Relaxed point defects in BeZn3Se4 (I-42m)

Each is one defect in a periodic cell, named by the atoms that it adds and removes. Nearby atoms may have rearranged, and its site needn't be the most stable one. Unless it was free, the lattice is the bulk crystal's, which may come from another functional.

As in place of one Se atom (AsBe6Se23Zn18, charge +2, atomic moments summing to 0.7 μB), relaxed in r2SCAN+rVV10:
48
Lattice="2.7598 -8.2795 -5.5016 2.7598 8.2795 -5.5016 8.2795 -2.7598 5.5016" pbc="T T T"
Zn 5.624 -2.712 -8.162
Zn 8.251 -0.047 -8.169
Zn 5.471 2.735 -8.162
Se 4.038 -4.03 -6.847
Se 7.043 -1.484 -6.656
Se 4.042 1.52 -6.657
Zn 5.8 -5.234 -5.791
Be 2.768 -2.763 -5.485
Zn 11.025 -0.024 -5.51
Be 8.258 2.736 -5.514
Zn 5.475 5.492 -5.537
Be 8.335 -2.769 -5.389
Zn 5.541 0.015 -5.428
Be 2.732 2.804 -5.416
Se 4.067 -1.484 -4.212
Se 7.009 1.476 -4.159
Se 4.04 4.093 -4.155
As 3.638 -7.397 -4.053
Se 7.007 -4.046 -4.127
Se 9.628 -1.47 -4.141
Se 12.916 -3.628 -3.998
Zn 2.766 -0.002 -2.83
Zn 5.525 2.769 -2.758
Zn 8.289 -5.543 -2.716
Zn 5.489 -2.739 -2.727
Zn 8.285 -0.015 -2.731
Zn 11.058 -2.669 -2.62
Se 9.671 -9.712 -1.438
Se 1.319 -1.355 -1.447
Se 6.799 -6.828 -1.315
Se 4.219 -4.243 -1.319
Se 9.773 -4.242 -1.313
Se 6.801 -1.291 -1.294
Se 4.21 1.266 -1.325
Se 9.782 1.316 -1.304
Se 6.821 4.273 -1.299
Zn 8.022 2.513 -0.277
Zn 8.285 -2.764 -0.026
Be 5.487 -0.028 0.009
Se 6.803 -4.236 1.243
Se 9.779 -6.883 1.262
Se 4.135 -1.287 1.26
Se 9.727 -1.292 1.288
Se 6.772 1.275 1.31
Zn 8.267 -5.552 2.65
Zn 5.484 -2.769 2.651
Zn 8.291 0.001 2.703
Be 8.292 -2.741 5.104

As in place of one Se atom (AsBe16Se63Zn48, charge -1), relaxed in r2SCAN+rVV10:
128
Lattice="0 -11.0394 -11.0031 -11.0394 0 -11.0031 11.0394 0 -11.0031" pbc="T T T"
Zn -2.734 -11.027 -30.247
Se -1.477 -9.549 -28.797
Zn 0.002 -11.036 -27.547
Be -2.764 -8.282 -27.498
Se -4.056 -9.573 -26.199
Se 1.465 -9.574 -26.203
Se -1.466 -6.984 -26.198
Zn 2.758 -11.037 -24.76
Zn 0.002 -8.281 -24.761
Zn -2.761 -5.524 -24.753
Zn -8.272 -11.031 -24.73
Zn -5.528 -8.294 -24.745
Se -6.802 -9.741 -23.306
Se -1.294 -9.746 -23.307
Se 4.229 -9.745 -23.31
Se -4.233 -6.807 -23.305
Se 1.291 -6.808 -23.308
Se -1.296 -4.229 -23.31
Be -11.029 -11.024 -21.989
Be -0.002 -11.037 -22
Be 5.525 -11.034 -21.998
Zn -2.769 -8.279 -22.006
Zn 2.761 -8.276 -22.012
Be -5.526 -5.523 -21.988
Be 0.001 -5.512 -21.998
Zn -2.761 -2.76 -21.995
Zn -8.348 -8.346 -21.933
As -9.774 -9.773 -20.726
Se -4.229 -9.743 -20.694
Se 1.295 -9.743 -20.696
Se 6.821 -9.744 -20.698
Se -6.813 -6.813 -20.71
Se -1.293 -6.811 -20.698
Se 4.228 -6.812 -20.7
Se -4.228 -4.227 -20.695
Se 1.293 -4.217 -20.698
Se -1.308 -1.307 -20.701
Zn -8.351 -10.979 -19.317
Zn -2.766 -11.037 -19.255
Zn -10.979 -8.35 -19.315
Zn -0.001 -8.277 -19.251
Zn 5.528 -8.28 -19.256
Zn -8.281 -5.548 -19.251
Zn 2.758 -5.51 -19.259
Zn -5.55 -8.282 -19.25
Zn -2.762 -5.518 -19.248
Zn -5.518 -2.761 -19.247
Zn 0.01 -2.734 -19.244
Se -6.995 -9.578 -17.8
Se -1.469 -9.57 -17.804
Se 4.052 -9.568 -17.805
Se -9.579 -6.991 -17.802
Se -4.054 -6.99 -17.808
Se 1.469 -6.983 -17.808
Se 6.987 -6.983 -17.806
Se -6.993 -4.051 -17.807
Se 4.052 -4.05 -17.805
Se -1.469 -4.05 -17.805
Se -4.052 -1.464 -17.806
Se 1.488 -1.475 -17.796
Zn -5.532 -11.027 -16.52
Zn 0.003 -11.035 -16.497
Be -8.278 -8.274 -16.506
Be -2.762 -8.275 -16.497
Be 2.759 -8.276 -16.494
Zn -11.029 -5.531 -16.519
Zn -5.522 -5.519 -16.511
Zn -0.005 -5.516 -16.504
Zn 5.515 -5.521 -16.51
Be -8.278 -2.759 -16.496
Be -2.759 -2.756 -16.499
Be 2.754 -2.76 -16.495
Zn -5.519 -0.002 -16.503
Se -4.057 -9.572 -15.202
Se 1.469 -9.57 -15.192
Se -6.983 -6.982 -15.192
Se -1.464 -6.987 -15.193
Se 4.054 -6.984 -15.191
Se -9.572 -4.057 -15.202
Se -4.054 -4.054 -15.2
Se 1.466 -4.056 -15.196
Se 6.986 -4.054 -15.196
Se -6.989 -1.463 -15.194
Se -1.462 -1.46 -15.202
Se 4.054 -1.465 -15.195
Zn -2.761 -11.029 -13.753
Zn -5.513 -8.274 -13.754
Zn -8.275 -5.514 -13.754
Zn -2.759 -5.519 -13.753
Zn -11.03 -2.762 -13.755
Zn -5.52 -2.759 -13.754
Zn -0.003 -2.759 -13.758
Zn 5.516 -2.759 -13.75
Zn -2.761 -0.004 -13.757
Zn 0.009 -8.27 -13.727
Zn 2.746 -5.527 -13.742
Se -1.305 -9.752 -12.321
Se -4.225 -6.81 -12.302
Se 1.296 -6.798 -12.302
Se -6.813 -4.222 -12.304
Se -1.295 -4.221 -12.309
Se 4.231 -4.228 -12.304
Se -9.757 -1.302 -12.321
Se -4.226 -1.293 -12.307
Se 1.291 -1.292 -12.302
Se 6.808 -1.293 -12.304
Zn -2.731 -8.272 -11.002
Be -5.517 -5.514 -11.001
Be -0.005 -5.524 -11
Zn -2.764 -2.76 -11.011
Zn 2.76 -2.766 -11.002
Zn -8.276 -2.73 -11.004
Be -5.529 -0.002 -11
Se -1.291 -6.803 -9.687
Se -4.226 -4.224 -9.695
Se 1.296 -4.227 -9.691
Se -6.805 -1.293 -9.688
Se -1.294 -1.293 -9.695
Se 4.228 -1.293 -9.694
Zn -2.752 -5.523 -8.265
Zn -5.526 -2.752 -8.264
Zn 0.001 -2.766 -8.251
Zn 2.763 0.001 -8.248
Se -1.472 -4.051 -6.799
Se -4.054 -1.469 -6.802
Se 1.467 -1.466 -6.803
Be -2.76 -2.757 -5.496
Se -1.469 -1.467 -4.193

As in place of one Se atom (AsBe16Se63Zn48, charge +1), relaxed in r2SCAN+rVV10:
128
Lattice="0 -11.0394 -11.0031 -11.0394 0 -11.0031 11.0394 0 -11.0031" pbc="T T T"
Zn -2.728 -10.932 -30.167
Zn -0.058 -8.348 -30.239
Se -1.49 -9.521 -28.662
Be 2.758 -8.292 -27.503
Zn 0.014 -11.038 -27.443
Be -2.785 -8.242 -27.409
Se -4.069 -9.576 -26.15
Se 1.487 -9.563 -26.161
Se -1.449 -6.963 -26.152
Zn 2.765 -5.529 -24.754
Zn 2.783 -11.028 -24.717
Zn -5.515 -8.274 -24.726
Zn 0.019 -8.269 -24.722
Zn 5.521 -8.278 -24.749
Zn -2.746 -5.509 -24.729
Se -6.819 -9.796 -23.29
Se -1.278 -9.747 -23.287
Se 4.26 -9.743 -23.269
Se -4.22 -6.801 -23.275
Se 1.302 -6.789 -23.273
Se -1.237 -4.205 -23.286
Be 0.009 -11.035 -21.971
Zn -2.748 -8.285 -21.997
Zn 2.776 -8.268 -21.986
Be -5.504 -5.515 -21.957
Be 5.536 -11.018 -21.936
Be 0.027 -5.514 -21.941
Se -4.216 -9.752 -20.687
Se 1.311 -9.738 -20.681
Se 6.856 -9.727 -20.674
Se -1.279 -6.817 -20.685
Se 4.242 -6.803 -20.684
Se 1.319 -4.194 -20.676
Se -6.799 -6.804 -20.632
Se -4.227 -4.235 -20.637
As -10.117 -10.124 -20.523
Se -0.88 -0.885 -20.494
Zn 2.772 -11.022 -19.232
Zn -5.503 -8.327 -19.22
Zn 0.022 -8.276 -19.236
Zn 5.544 -8.257 -19.237
Zn -2.711 -5.538 -19.223
Zn 2.788 -5.501 -19.236
Zn 8.272 -5.522 -19.24
Zn 5.523 -2.773 -19.245
Zn 0.115 -2.735 -19.167
Zn 2.7 -0.062 -19.236
Se -7.017 -9.597 -17.825
Se -1.463 -9.563 -17.803
Se 4.076 -9.554 -17.8
Se -9.592 -7.031 -17.824
Se -4.047 -6.987 -17.805
Se 1.49 -6.974 -17.801
Se 6.991 -6.976 -17.763
Se -6.979 -4.055 -17.802
Se 4.072 -4.053 -17.765
Se -1.443 -4.015 -17.816
Se -4.008 -1.452 -17.816
Se 1.527 -1.5 -17.661
Zn 5.549 -11.025 -16.518
Be -2.756 -8.275 -16.499
Be 2.782 -8.264 -16.497
Zn -5.514 -5.523 -16.497
Zn 0.026 -5.497 -16.514
Zn 5.533 -5.512 -16.473
Be -8.269 -2.763 -16.5
Be 8.275 -2.769 -16.505
Be -2.741 -2.75 -16.484
Zn 5.502 -0.009 -16.529
Be 2.808 -2.792 -16.406
Se -4.082 -9.565 -15.227
Se 1.478 -9.567 -15.227
Se -6.983 -6.994 -15.205
Se -1.462 -6.954 -15.221
Se 4.062 -6.985 -15.165
Se -9.559 -4.089 -15.23
Se -4.041 -4.052 -15.203
Se 7 -4.043 -15.162
Se -6.945 -1.473 -15.225
Se -1.462 -1.475 -15.159
Se 1.473 -4.071 -15.144
Se 4.086 -1.457 -15.146
Zn 0.008 -8.262 -13.823
Zn -5.505 -2.764 -13.75
Zn -2.75 -5.51 -13.744
Zn 2.781 -5.515 -13.72
Zn 0.011 -2.756 -13.714
Zn 5.537 -2.752 -13.719
Zn -2.755 -0.003 -13.72
Se -1.336 -9.706 -12.418
Se -9.7 -1.344 -12.419
Se -4.221 -6.806 -12.309
Se 1.256 -6.818 -12.286
Se -6.8 -4.236 -12.314
Se -1.284 -4.237 -12.281
Se 4.25 -4.224 -12.262
Se -4.233 -1.296 -12.284
Se 1.303 -1.281 -12.279
Se 6.844 -1.246 -12.278
Be 0.07 -10.977 -11.355
Zn 3 -8.047 -11.243
Zn 8.078 -2.973 -11.212
Zn -2.746 -8.259 -11.005
Be -5.51 -5.518 -10.992
Zn -8.254 -2.763 -11.016
Zn -2.758 -2.764 -10.99
Zn 2.772 -2.746 -10.985
Be -0.017 -5.51 -10.941
Be -5.51 -0.032 -10.945
Se -1.302 -6.82 -9.669
Se -4.222 -4.23 -9.686
Se 1.303 -4.219 -9.683
Se -6.82 -1.314 -9.673
Se -1.289 -1.297 -9.684
Se 4.238 -1.285 -9.67
Zn 2.72 -5.512 -8.21
Zn -0.001 -2.758 -8.238
Zn 5.513 -2.727 -8.212
Zn -2.749 -0.008 -8.238
Se -1.468 -4.056 -6.798
Se -4.051 -1.474 -6.801
Se 1.482 -1.471 -6.803
Zn -0.002 -5.546 -5.528
Zn 0.009 0.001 -5.53
Se -1.462 -1.47 -4.227
Zn 0.009 -2.779 -2.835
Zn -2.771 0.001 -2.831
Zn 2.781 -0.005 -2.825

As in place of one Se atom (AsBe16Se63Zn48, atomic moments summing to 0.6 μB), relaxed in r2SCAN+rVV10:
128
Lattice="0 -11.0394 -11.0031 -11.0394 0 -11.0031 11.0394 0 -11.0031" pbc="T T T"
Se -1.484 -9.555 -28.811
Zn 0 -11.023 -27.539
Se -4.059 -9.578 -26.201
Se 1.462 -9.571 -26.208
Se -1.475 -6.983 -26.199
Zn 2.753 -11.034 -24.765
Zn -0.002 -8.277 -24.765
Se -6.801 -9.772 -23.313
Se -1.283 -9.751 -23.316
Se 4.223 -9.747 -23.316
Se -4.238 -6.817 -23.308
Se 1.282 -6.803 -23.318
Se -1.305 -4.228 -23.314
Be 5.511 -11.035 -22.002
Zn -8.229 -8.331 -21.957
Zn -2.754 -8.287 -22.017
Zn 2.753 -8.274 -22.023
Be -5.517 -5.524 -22.001
Be -0.007 -5.514 -22.005
Be 5.514 -5.518 -22.006
As -9.828 -9.779 -20.714
Se -4.218 -9.745 -20.703
Se 1.296 -9.742 -20.706
Se 6.808 -9.74 -20.707
Se -6.804 -6.818 -20.674
Se -1.296 -6.814 -20.706
Se 4.216 -6.811 -20.707
Se -4.224 -4.223 -20.701
Se 1.289 -4.21 -20.715
Se -1.297 -1.281 -20.714
Zn 8.284 -11.026 -19.262
Zn -8.263 -10.943 -19.337
Zn -11.017 -8.31 -19.298
Zn -0.002 -8.28 -19.26
Zn 5.513 -8.276 -19.262
Zn -2.75 -5.512 -19.258
Zn 2.746 -5.509 -19.271
Zn 8.265 -5.519 -19.252
Zn 0.006 -2.731 -19.269
Zn -5.499 -8.283 -19.234
Zn -8.295 -5.537 -19.234
Se -6.976 -9.565 -17.799
Se -1.467 -9.573 -17.813
Se 4.046 -9.568 -17.813
Se -9.588 -6.997 -17.8
Se -4.03 -6.983 -17.805
Se 1.469 -6.985 -17.817
Se 6.974 -6.988 -17.805
Se -6.986 -4.055 -17.812
Se -1.46 -4.034 -17.821
Se 4.038 -4.042 -17.817
Se -4.044 -1.465 -17.818
Se 1.483 -1.428 -17.845
Be -8.282 -8.272 -16.501
Be -2.748 -8.281 -16.496
Be 2.752 -8.282 -16.503
Be 8.27 -8.276 -16.496
Zn -5.514 -5.521 -16.513
Zn -0.001 -5.512 -16.522
Zn 5.504 -5.514 -16.522
Zn 11.032 -5.527 -16.515
Be -8.276 -2.768 -16.5
Be -2.752 -2.752 -16.505
Be 8.272 -2.764 -16.501
Be 2.763 -2.739 -16.513
Se -4.062 -9.57 -15.212
Se 1.465 -9.579 -15.201
Se -6.98 -6.981 -15.204
Se -1.452 -6.98 -15.203
Se 4.044 -6.985 -15.198
Se -9.574 -4.067 -15.212
Se -4.041 -4.054 -15.208
Se 1.469 -4.056 -15.202
Se 6.97 -4.058 -15.198
Se -6.974 -1.47 -15.209
Se -1.451 -1.458 -15.213
Se 4.051 -1.46 -15.203
Zn -5.522 -8.28 -13.761
Zn -0.001 -8.288 -13.754
Zn 5.513 -8.278 -13.761
Zn -8.278 -5.522 -13.76
Zn -2.759 -5.526 -13.757
Zn 8.267 -5.521 -13.758
Zn -5.511 -2.765 -13.76
Zn 0.002 -2.758 -13.762
Zn 5.502 -2.766 -13.756
Zn 11.032 -2.779 -13.777
Zn -8.28 -0.016 -13.766
Zn -2.749 -0.001 -13.765
Zn 8.255 -0.009 -13.777
Zn 2.742 -5.544 -13.736
Se -1.331 -9.751 -12.348
Se 1.294 -6.863 -12.259
Se -4.235 -6.809 -12.314
Se -6.813 -4.226 -12.315
Se -1.274 -4.243 -12.316
Se 4.218 -4.243 -12.302
Se -9.767 -1.308 -12.345
Se -4.212 -1.297 -12.32
Se 1.292 -1.291 -12.312
Se 6.791 -1.292 -12.313
Be -0.011 -11.022 -11.064
Zn -2.76 -8.277 -11.014
Be -0.005 -5.54 -10.977
Zn -2.746 -2.774 -11.023
Zn 2.753 -2.764 -11.007
Zn -8.286 -2.743 -11.025
Zn 8.271 -2.749 -11.019
Be -5.5 -0.021 -10.999
Be 0.002 -0.003 -10.998
Se -1.315 -6.81 -9.688
Se -4.224 -4.226 -9.708
Se 1.297 -4.236 -9.692
Se -6.8 -1.304 -9.702
Se -1.29 -1.304 -9.702
Se 4.222 -1.298 -9.7
Zn -5.514 -2.763 -8.258
Zn -0.001 -2.77 -8.251
Zn 5.519 -2.76 -8.253
Zn -2.754 -0.007 -8.26
Zn 2.757 -0.002 -8.256
Se -1.479 -4.054 -6.802
Se -4.051 -1.471 -6.808
Se 1.473 -1.478 -6.808
Zn -5.517 -0.001 -5.517
Zn 0.002 -0.008 -5.514
Zn 5.522 0.001 -5.517
Se -1.473 -1.47 -4.206
